Relaxed structures: Si0.5Ge0.5/Si0.5Ge0.40625Sn0.09375 on Si0.5Ge0.5(001)

Each layer is strained to the substrate's lattice, and an alloy is one quasirandom cell.

Bulk Si0.5Ge0.40625Sn0.09375, strained in its (001) plane (Si0.5Ge0.40625Sn0.09375), relaxed in r2SCAN+rVV10:
{"group": "Pm", "cell": {"a": 7.836, "b": 7.836, "c": 11.342, "beta": 90.0}, "sites": [["Ge", "1a", 0.2526, 0, 0.1831], ["Ge", "1a", 0.7518, 0, 0.682], ["Ge", "1b", 0.006, 0.5, 0.061], ["Ge", "1b", 0.5116, 0.5, 0.5588], ["Ge", "1b", 0.7605, 0.5, 0.192], ["Ge", "2c", 0.0033, 0.2307, 0.4305], ["Ge", "2c", 0.4977, 0.2441, 0.436], ["Ge", "2c", 0.7497, 0.2475, 0.8142], ["Ge", "2c", 0.75, 0.2388, 0.3085], ["Si", "1a", 0.0053, 0, 0.5642], ["Si", "1a", 0.2477, 0, 0.6876], ["Si", "1a", 0.4945, 0, 0.5648], ["Si", "1a", 0.5045, 0, 0.0618], ["Si", "1a", 0.7488, 0, 0.1792], ["Si", "1a", 0.9964, 0, 0.0623], ["Si", "1b", 0.239, 0.5, 0.1974], ["Si", "1b", 0.7397, 0.5, 0.6954], ["Si", "2c", 0.001, 0.2437, 0.9401], ["Si", "2c", 0.2486, 0.2279, 0.8217], ["Si", "2c", 0.2502, 0.2475, 0.3099], ["Si", "2c", 0.4981, 0.2304, 0.9343], ["Sn", "1b", 0.2606, 0.5, 0.7028], ["Sn", "1b", 0.494, 0.5, 0.0596], ["Sn", "1b", 0.9894, 0.5, 0.5572]]}

A superlattice of the two layers (44 Ge, 48 Si and 4 Sn atoms), relaxed in r2SCAN:
96
Lattice="7.8362 0 0 0 7.8362 0 0 0 33.5918" pbc="T T T"
Ge 0.004 0 0.699
Ge 3.909 0 0.67
Si 0.009 3.918 0.726
Si 3.9 3.918 0.657
Si 1.974 3.941 2.031
Si 5.855 3.896 2.004
Si 5.864 0.022 2.057
Si 1.967 7.814 2.072
Ge 1.987 1.971 3.41
Si 5.846 1.974 3.385
Si 1.987 5.865 3.4
Ge 5.847 5.862 3.395
Si 3.951 1.987 4.781
Ge 7.798 1.991 4.788
Ge 0.029 5.846 4.789
Si 3.89 5.849 4.781
Ge 3.921 0 6.132
Si 3.921 3.918 6.134
Ge 7.834 0 6.198
Si 7.835 3.918 6.196
Ge 1.978 3.886 7.546
Ge 5.86 3.95 7.549
Ge 1.983 0.032 7.603
Ge 5.856 7.805 7.605
Si 1.998 1.975 8.987
Ge 5.845 1.973 8.987
Ge 1.996 5.862 8.987
Si 5.844 5.863 8.987
Ge 0.034 1.982 10.357
Si 3.894 1.989 10.377
Si 3.951 5.847 10.377
Ge 7.806 5.854 10.357
Ge 3.924 0 11.742
Si 0.001 3.918 11.748
Si 3.926 3.918 11.742
Ge 0.005 0 11.788
Si 1.952 3.949 13.063
Si 5.894 3.888 13.082
Si 1.976 7.806 13.149
Si 5.871 0.031 13.152
Ge 1.974 1.989 14.454
Si 5.877 1.982 14.481
Si 1.974 5.846 14.465
Ge 5.877 5.856 14.471
Si 3.941 2.064 15.804
Si 3.894 5.771 15.804
Ge 7.828 1.985 15.903
Ge 0.041 5.851 15.903
Si 3.932 3.918 17.215
Ge 0.04 0 17.346
Sn 3.891 0 17.284
Si 0.002 3.918 17.31
Si 5.853 3.924 18.579
Ge 2.001 3.912 18.667
Si 1.89 0.005 18.845
Ge 5.955 7.83 18.811
Si 1.973 1.982 20.118
Ge 5.869 2.066 20.084
Ge 5.869 5.769 20.096
Si 1.973 5.854 20.108
Ge 0.023 2.118 21.471
Ge 0.029 5.718 21.472
Ge 3.904 2.011 21.551
Ge 3.9 5.825 21.551
Ge 4.009 0 22.938
Sn 7.75 0 22.911
Si 0.045 3.918 22.999
Si 3.874 3.918 23.012
Ge 5.891 3.919 24.334
Si 1.941 3.917 24.399
Si 5.794 -0.001 24.488
Sn 2.039 0 24.575
Ge 5.869 1.981 25.836
Ge 5.869 5.855 25.836
Si 1.95 2.139 25.925
Si 1.95 5.697 25.924
Si 3.902 2.125 27.212
Si 3.902 5.711 27.212
Si 0.005 2.014 27.255
Si 0.003 5.823 27.255
Ge 0.047 0 28.608
Sn 3.859 0 28.61
Si 7.791 3.918 28.646
Si 3.955 3.918 28.69
Ge 1.94 3.92 30.031
Si 5.887 3.916 30.028
Ge 5.961 0.003 30.084
Si 1.857 7.834 30.164
Si 1.926 1.965 31.448
Ge 5.899 2.003 31.461
Ge 5.899 5.835 31.451
Si 1.926 5.87 31.458
Ge 3.878 1.984 32.835
Ge 3.889 5.852 32.835
Ge 0.031 2.008 32.896
Ge 0.019 5.829 32.896
